Relaxed structures from a DFT study of N(CH3)2 adsorbed on Si-terminated TiSi(210) (axes b < c < a)

They can include metastable forms and reference structures, such as a clean host or a free molecule. Learned potentials proposed many of the starting structures, and made any amorphous part.

A slab (C2H6NSi32Ti32), relaxed in rev-vdW-DF2 with the first 36 atoms held:
73
Lattice="10.9641 0 0 -4.5495 8.8918 0 0 0 25" pbc="T T F"
Si -0.157 1.901 6
Si 4.657 3.206 6
Si -2.432 6.347 6
Si 2.382 7.652 6
Ti 2.087 3.151 6.142
Ti 6.984 4.295 6.142
Ti -0.188 7.597 6.142
Ti 4.709 8.741 6.142
Ti 1.447 0.019 6.636
Ti 6.344 1.162 6.636
Ti -0.828 4.465 6.636
Ti 4.069 5.608 6.636
Si 3.774 1.107 6.778
Si 8.588 2.413 6.778
Si 1.499 5.553 6.778
Si 6.313 6.859 6.778
Si 8.401 0.67 8.426
Si 2.251 1.975 8.426
Si 6.126 5.116 8.426
Si -0.024 6.421 8.426
Ti -0.319 1.92 8.568
Ti 4.578 3.064 8.568
Ti -2.594 6.366 8.568
Ti 2.303 7.51 8.568
Ti 7.73 3.234 9.062
Ti 1.663 4.377 9.062
Ti 5.455 7.68 9.062
Ti -0.612 8.823 9.062
Si 6.182 1.181 9.204
Si -0.907 4.322 9.204
Si 3.907 5.627 9.204
Si -3.182 8.768 9.204
Si -0.155 0.744 10.852
Si 3.72 3.885 10.852
Si -2.43 5.19 10.852
Si 1.445 8.331 10.852
Ti 8.229 0.699 11.028
Ti 2.172 1.819 11.039
Ti 5.954 5.135 11.019
Ti -0.098 6.265 11.045
Ti 5.313 2.001 11.502
Ti -0.755 3.14 11.514
Ti 3.057 6.431 11.541
Ti -3.018 7.588 11.508
Si 7.616 3.138 11.622
Si 1.516 4.336 11.632
Si 5.362 7.564 11.636
Si -0.756 8.786 11.624
Ti -0.222 0.626 13.346
Ti 3.567 3.881 13.332
Ti -2.498 5.07 13.357
Ti 1.297 8.364 13.359
Si 3.871 8.395 13.394
Si 1.293 2.71 13.537
Si 6.157 3.932 13.484
Si -0.975 7.161 13.532
Ti 2.93 0.814 13.767
Ti 7.847 1.913 13.766
Ti 0.638 5.244 13.779
Ti 5.545 6.365 13.878
Si 5.226 1.833 14.168
Si -0.953 3.174 14.195
Si -3.221 7.618 14.192
Si 2.893 6.319 14.277
N 4.223 6.276 15.636
H 3.991 4.143 15.77
H 4.332 8.36 16.071
C 4.164 5.021 16.416
C 4.313 7.399 16.599
H 5.121 4.853 16.939
H 3.347 5.061 17.16
H 5.241 7.308 17.187
H 3.449 7.383 17.288

A slab (C2H6NSi32Ti32), relaxed in rev-vdW-DF2 with the first 36 atoms held:
73
Lattice="10.9641 0 0 -4.5495 8.8918 0 0 0 25" pbc="T T F"
Si -0.157 1.901 6
Si 4.657 3.206 6
Si -2.432 6.347 6
Si 2.382 7.652 6
Ti 2.087 3.151 6.142
Ti 6.984 4.295 6.142
Ti -0.188 7.597 6.142
Ti 4.709 8.741 6.142
Ti 1.447 0.019 6.636
Ti 6.344 1.162 6.636
Ti -0.828 4.465 6.636
Ti 4.069 5.608 6.636
Si 3.774 1.107 6.778
Si 8.588 2.413 6.778
Si 1.499 5.553 6.778
Si 6.313 6.859 6.778
Si 8.401 0.67 8.426
Si 2.251 1.975 8.426
Si 6.126 5.116 8.426
Si -0.024 6.421 8.426
Ti -0.319 1.92 8.568
Ti 4.578 3.064 8.568
Ti -2.594 6.366 8.568
Ti 2.303 7.51 8.568
Ti 7.73 3.234 9.062
Ti 1.663 4.377 9.062
Ti 5.455 7.68 9.062
Ti -0.612 8.823 9.062
Si 6.182 1.181 9.204
Si -0.907 4.322 9.204
Si 3.907 5.627 9.204
Si -3.182 8.768 9.204
Si -0.155 0.744 10.852
Si 3.72 3.885 10.852
Si -2.43 5.19 10.852
Si 1.445 8.331 10.852
Ti 2.174 1.827 11.033
Ti 5.953 5.138 11.01
Ti -0.103 6.269 11.032
Ti 8.236 0.686 11.053
Ti 5.32 2.01 11.505
Ti -0.751 3.141 11.515
Ti 3.053 6.443 11.51
Ti -3.01 7.589 11.501
Si 7.623 3.139 11.628
Si 1.516 4.344 11.62
Si -0.752 8.801 11.617
Si 5.369 7.561 11.696
Ti 3.576 3.926 13.343
Ti -0.209 0.646 13.353
Ti -2.464 5.075 13.352
Ti 1.319 8.375 13.352
Si 1.308 2.729 13.533
Si 6.172 3.942 13.481
Si -0.959 7.182 13.516
Si 3.9 8.378 13.518
Ti 2.946 0.836 13.759
Ti 7.865 1.916 13.773
Ti 0.643 5.269 13.757
Ti 5.558 6.359 14.13
Si -3.178 7.668 14.143
Si 5.238 1.861 14.177
Si -0.932 3.179 14.199
Si 2.887 6.305 14.153
N 5.413 6.299 16.06
H 5.011 4.229 16.234
H 5.759 8.373 16.315
C 5.067 5.132 16.855
C 5.488 7.484 16.9
H 4.087 5.274 17.354
H 4.511 7.677 17.387
H 5.827 4.964 17.643
H 6.244 7.349 17.698

A slab (C2H6NSi32Ti32), relaxed in rev-vdW-DF2 with the first 36 atoms held:
73
Lattice="10.9641 0 0 -4.5495 8.8918 0 0 0 25" pbc="T T F"
Si -0.157 1.901 6
Si 4.657 3.206 6
Si -2.432 6.347 6
Si 2.382 7.652 6
Ti 2.087 3.151 6.142
Ti 6.984 4.295 6.142
Ti -0.188 7.597 6.142
Ti 4.709 8.741 6.142
Ti 1.447 0.019 6.636
Ti 6.344 1.162 6.636
Ti -0.828 4.465 6.636
Ti 4.069 5.608 6.636
Si 3.774 1.107 6.778
Si 8.588 2.413 6.778
Si 1.499 5.553 6.778
Si 6.313 6.859 6.778
Si 8.401 0.67 8.426
Si 2.251 1.975 8.426
Si 6.126 5.116 8.426
Si -0.024 6.421 8.426
Ti -0.319 1.92 8.568
Ti 4.578 3.064 8.568
Ti -2.594 6.366 8.568
Ti 2.303 7.51 8.568
Ti 7.73 3.234 9.062
Ti 1.663 4.377 9.062
Ti 5.455 7.68 9.062
Ti -0.612 8.823 9.062
Si 6.182 1.181 9.204
Si -0.907 4.322 9.204
Si 3.907 5.627 9.204
Si -3.182 8.768 9.204
Si -0.155 0.744 10.852
Si 3.72 3.885 10.852
Si -2.43 5.19 10.852
Si 1.445 8.331 10.852
Ti 8.228 0.698 11.037
Ti 2.181 1.82 11.041
Ti 5.95 5.146 11.023
Ti -0.099 6.267 11.05
Ti 5.313 1.996 11.517
Ti -0.749 3.141 11.514
Ti 3.043 6.446 11.511
Ti -3.031 7.567 11.547
Si 7.619 3.139 11.614
Si 1.523 4.346 11.627
Si 5.347 7.578 11.648
Si -0.761 8.78 11.64
Ti -0.232 0.692 13.325
Ti -2.444 5.051 13.313
Ti 3.606 3.933 13.351
Ti 1.328 8.374 13.362
Si 1.327 2.741 13.528
Si 6.189 3.946 13.482
Si 3.911 8.377 13.513
Si -0.948 7.178 13.57
Ti 2.988 0.871 13.778
Ti 7.891 1.919 13.754
Ti 0.688 5.285 13.772
Ti 5.634 6.391 13.88
Si 5.279 1.864 14.195
Si -0.912 3.188 14.195
Si 2.99 6.289 14.201
Si -3.189 7.791 14.229
H 8.252 5.152 15.627
N 6.928 6.853 15.615
H 5.744 8.548 16.123
C 7.662 5.787 16.315
C 6.28 7.727 16.622
H 6.963 5.119 16.844
H -2.588 6.216 17.043
H 5.553 7.143 17.21
H -3.93 8.158 17.306

A slab (C2H6NSi32Ti32), relaxed in rev-vdW-DF2 with the first 36 atoms held:
73
Lattice="10.9641 0 0 -4.5495 8.8918 0 0 0 25" pbc="T T F"
Si -0.157 1.901 6
Si 4.657 3.206 6
Si -2.432 6.347 6
Si 2.382 7.652 6
Ti 2.087 3.151 6.142
Ti 6.984 4.295 6.142
Ti -0.188 7.597 6.142
Ti 4.709 8.741 6.142
Ti 1.447 0.019 6.636
Ti 6.344 1.162 6.636
Ti -0.828 4.465 6.636
Ti 4.069 5.608 6.636
Si 3.774 1.107 6.778
Si 8.588 2.413 6.778
Si 1.499 5.553 6.778
Si 6.313 6.859 6.778
Si 8.401 0.67 8.426
Si 2.251 1.975 8.426
Si 6.126 5.116 8.426
Si -0.024 6.421 8.426
Ti -0.319 1.92 8.568
Ti 4.578 3.064 8.568
Ti -2.594 6.366 8.568
Ti 2.303 7.51 8.568
Ti 7.73 3.234 9.062
Ti 1.663 4.377 9.062
Ti 5.455 7.68 9.062
Ti -0.612 8.823 9.062
Si 6.182 1.181 9.204
Si -0.907 4.322 9.204
Si 3.907 5.627 9.204
Si -3.182 8.768 9.204
Si -0.155 0.744 10.852
Si 3.72 3.885 10.852
Si -2.43 5.19 10.852
Si 1.445 8.331 10.852
Ti 8.234 0.693 11.033
Ti 2.167 1.823 11.009
Ti 5.956 5.14 11.031
Ti -0.106 6.278 11.057
Ti 5.328 2.01 11.501
Ti -0.737 3.138 11.503
Ti 3.042 6.443 11.517
Ti -3.019 7.594 11.508
Si 7.631 3.134 11.617
Si 1.524 4.346 11.627
Si 5.342 7.58 11.623
Si -0.76 8.823 11.694
Ti -0.21 0.608 13.343
Ti 3.603 3.931 13.352
Ti -2.471 5.067 13.351
Ti 1.332 8.349 13.355
Si 1.326 2.7 13.483
Si 6.195 3.914 13.515
Si -0.955 7.155 13.522
Si 3.909 8.358 13.534
Ti 7.883 1.902 13.756
Ti 0.673 5.258 13.773
Ti 5.58 6.331 13.757
Ti 2.929 0.788 14.13
Si 5.291 1.834 14.145
Si -3.233 7.55 14.149
Si -0.912 3.162 14.177
Si 2.962 6.281 14.199
N 2.788 0.698 16.061
H 0.862 1.557 16.227
H 0.136 8.687 16.324
C 1.63 1.082 16.85
C 3.797 0.076 16.904
H 1.18 0.196 17.342
H -1.157 8.053 17.381
H 1.924 1.797 17.643
H 4.111 0.768 17.71

A slab (C2H6NSi32Ti32), relaxed in rev-vdW-DF2 with the first 36 atoms held:
73
Lattice="10.9641 0 0 -4.5495 8.8918 0 0 0 25" pbc="T T F"
Si -0.157 1.901 6
Si 4.657 3.206 6
Si -2.432 6.347 6
Si 2.382 7.652 6
Ti 2.087 3.151 6.142
Ti 6.984 4.295 6.142
Ti -0.188 7.597 6.142
Ti 4.709 8.741 6.142
Ti 1.447 0.019 6.636
Ti 6.344 1.162 6.636
Ti -0.828 4.465 6.636
Ti 4.069 5.608 6.636
Si 3.774 1.107 6.778
Si 8.588 2.413 6.778
Si 1.499 5.553 6.778
Si 6.313 6.859 6.778
Si 8.401 0.67 8.426
Si 2.251 1.975 8.426
Si 6.126 5.116 8.426
Si -0.024 6.421 8.426
Ti -0.319 1.92 8.568
Ti 4.578 3.064 8.568
Ti -2.594 6.366 8.568
Ti 2.303 7.51 8.568
Ti 7.73 3.234 9.062
Ti 1.663 4.377 9.062
Ti 5.455 7.68 9.062
Ti -0.612 8.823 9.062
Si 6.182 1.181 9.204
Si -0.907 4.322 9.204
Si 3.907 5.627 9.204
Si -3.182 8.768 9.204
Si -0.155 0.744 10.852
Si 3.72 3.885 10.852
Si -2.43 5.19 10.852
Si 1.445 8.331 10.852
Ti 8.225 0.7 11.023
Ti 2.176 1.821 11.05
Ti 5.954 5.144 11.037
Ti -0.094 6.266 11.041
Ti 5.317 2 11.511
Ti -0.757 3.121 11.547
Ti 3.038 6.442 11.517
Ti -3.024 7.587 11.514
Si 7.622 3.132 11.648
Si 1.514 4.334 11.64
Si 5.344 7.585 11.615
Si -0.752 8.792 11.627
Ti -0.168 0.606 13.314
Ti -2.507 5.138 13.324
Ti 3.603 3.928 13.362
Ti 1.331 8.379 13.351
Si 6.186 3.931 13.513
Si -0.947 7.188 13.528
Si 3.914 8.392 13.483
Si 1.327 2.732 13.57
Ti 2.962 0.839 13.772
Ti 0.713 5.317 13.778
Ti 5.616 6.366 13.754
Ti 7.909 1.946 13.881
Si 5.265 1.843 14.201
Si -0.914 3.345 14.23
Si 3.004 6.31 14.195
Si -3.187 7.634 14.195
H 10.522 0.711 15.635
N 9.2 2.411 15.617
H 8.012 4.106 16.118
C 9.936 1.35 16.322
C 8.549 3.288 16.62
H 9.237 0.682 16.854
H -0.315 1.783 17.047
H 7.821 2.704 17.208
H -1.664 3.722 17.304
